Relaxed surfaces of Pt7In (Fm-3m)

Miller indices refer to the conventional cell with roughly a = 8.0 Å. A slab's termination, or an adsorbate's site, needn't be the most stable one. Unless it was free, the lattice is the bulk crystal's, which may come from another functional.

A (111) slab (3 In and 21 Pt atoms), relaxed in r2SCAN with the first 8 atoms held:
24
Lattice="5.6239 0 0 -2.8119 4.8704 0 0 0 25.8197" pbc="T T F"
Pt 0 1.623 11.762
In 2.812 1.623 11.762
Pt -1.406 4.059 11.762
Pt 1.406 4.059 11.762
Pt 1.406 0.812 14.058
Pt 4.218 0.812 14.058
Pt 0 3.247 14.058
Pt 2.812 3.247 14.058
In 0 3.247 6.815
Pt 1.401 0.809 7.244
Pt 4.223 0.809 7.244
Pt 2.812 3.253 7.244
Pt 0 0 9.497
Pt -1.389 2.445 9.472
Pt 1.389 2.445 9.472
Pt 0 4.851 9.472
Pt -1.399 2.439 16.327
Pt 1.399 2.439 16.327
Pt 0 4.863 16.327
In 0 0 16.412
Pt 0 1.628 18.647
Pt 2.812 1.623 18.591
Pt -1.402 4.056 18.647
Pt 1.402 4.056 18.647

A (110) slab (4 In and 28 Pt atoms), relaxed in r2SCAN:
32
Lattice="5.6239 0 0 0 7.9534 0 0 0 25.5878" pbc="T T F"
Pt 1.401 1.947 7.494
Pt 4.223 1.947 7.494
In 0 4.243 8.105
Pt 2.812 3.963 8.627
Pt 0 7.903 8.633
Pt 2.812 7.868 8.602
Pt 1.387 5.905 9.861
Pt 4.237 5.905 9.861
Pt 1.393 2.01 10.114
Pt 4.231 2.01 10.114
In 2.812 7.913 11.342
Pt 0 4.005 11.394
Pt 2.812 4.025 11.397
Pt 0 7.928 11.407
Pt 1.411 2.004 12.823
Pt 4.213 2.004 12.823
Pt 1.401 5.981 12.765
Pt 4.223 5.981 12.765
Pt 0 0.048 14.19
Pt 2.812 0.029 14.194
In 0 3.936 14.246
Pt 2.812 3.951 14.181
Pt 1.419 5.987 15.474
Pt 4.205 5.987 15.474
Pt 1.425 1.928 15.726
Pt 4.199 1.928 15.726
Pt 0 3.891 16.985
Pt 2.812 3.926 16.954
Pt 0 7.94 16.96
In 2.812 0.267 17.483
Pt 1.411 5.924 18.094
Pt 4.213 5.924 18.094

A (211) slab (7 In and 49 Pt atoms), relaxed in r2SCAN with the first 24 atoms held:
56
Lattice="5.6239 0 0 0 13.7756 0 0 0 24.8926" pbc="T T F"
Pt 1.406 2.296 10.417
Pt 4.218 2.296 10.417
Pt 1.406 9.184 10.417
Pt 4.218 9.184 10.417
Pt 0 0 11.229
Pt 2.812 0 11.229
In 0 6.888 11.229
Pt 2.812 6.888 11.229
Pt 1.406 4.592 12.04
Pt 4.218 4.592 12.04
Pt 1.406 11.48 12.04
Pt 4.218 11.48 12.04
Pt 0 2.296 12.852
In 2.812 2.296 12.852
Pt 0 9.184 12.852
Pt 2.812 9.184 12.852
Pt 1.406 0 13.664
Pt 4.218 0 13.664
Pt 1.406 6.888 13.664
Pt 4.218 6.888 13.664
Pt 0 4.592 14.476
Pt 2.812 4.592 14.476
In 0 11.48 14.476
Pt 2.812 11.48 14.476
Pt 1.39 4.413 7.403
Pt 4.234 4.413 7.403
Pt 1.401 11.278 7.402
Pt 4.223 11.278 7.402
In 0 2.048 7.458
Pt 2.812 2.222 8.024
Pt 0 9.048 8.028
Pt 2.812 9.036 7.985
Pt 1.388 0.023 8.713
Pt 4.236 0.023 8.713
Pt 1.403 6.846 8.694
Pt 4.221 6.846 8.694
In 2.812 11.52 9.643
Pt 0 4.595 9.686
Pt 2.812 4.607 9.674
Pt 0 11.528 9.682
Pt 1.439 9.121 15.184
Pt 4.185 9.121 15.184
Pt 1.384 2.298 15.262
Pt 4.24 2.298 15.262
Pt 0 6.945 16.138
Pt 0 0.131 16.198
Pt 2.812 0.075 16.175
Pt 1.371 4.692 16.832
Pt 4.253 4.692 16.832
Pt 1.379 11.701 16.877
Pt 4.245 11.701 16.877
In 2.812 6.928 17.234
Pt 0 9.43 17.412
Pt 2.812 2.499 17.519
Pt 2.812 9.517 17.474
In 0 2.372 17.881

A (331) slab (6 In and 42 Pt atoms), relaxed in r2SCAN with the first 16 atoms held:
48
Lattice="5.6239 0 0 2.8119 12.257 0 0 0 24.3754" pbc="T T F"
Pt 1.406 2.903 10.819
Pt 4.218 2.903 10.819
Pt 2.812 9.031 10.819
Pt 5.624 9.031 10.819
Pt 2.812 5.161 11.732
In 5.624 5.161 11.732
Pt 4.218 11.289 11.732
Pt 7.03 11.289 11.732
Pt 2.812 1.29 12.644
Pt 5.624 1.29 12.644
Pt 4.218 7.419 12.644
Pt 7.03 7.419 12.644
Pt 1.406 3.548 13.556
Pt 4.218 3.548 13.556
In 2.812 9.677 13.556
Pt 5.624 9.677 13.556
Pt 2.812 0.116 7.398
Pt 5.624 0.125 7.44
Pt 4.204 6.26 7.401
Pt 7.044 6.26 7.401
In 2.812 8.606 7.546
Pt 1.404 2.329 8.067
Pt 4.22 2.329 8.067
Pt 5.624 8.415 8.114
Pt 2.812 4.478 8.917
Pt 5.624 4.483 8.935
Pt 4.204 10.551 8.925
Pt 7.044 10.551 8.925
In 2.812 0.657 9.936
Pt 5.624 0.649 10.019
Pt 4.204 6.771 9.98
Pt 7.043 6.771 9.98
Pt 2.812 5.828 14.403
Pt 5.624 5.847 14.433
Pt 4.219 11.987 14.398
Pt 7.028 11.987 14.398
Pt 4.249 8.034 15.447
Pt 6.999 8.034 15.447
Pt 5.624 1.996 15.464
In 2.812 2.049 15.881
Pt 1.377 4.293 16.23
Pt 4.247 4.293 16.23
Pt 2.812 10.144 16.26
Pt 5.624 10.218 16.255
Pt 1.373 0.073 17.002
Pt 4.251 0.073 17.002
Pt 2.812 6.416 17.067
In 5.624 6.463 17.41
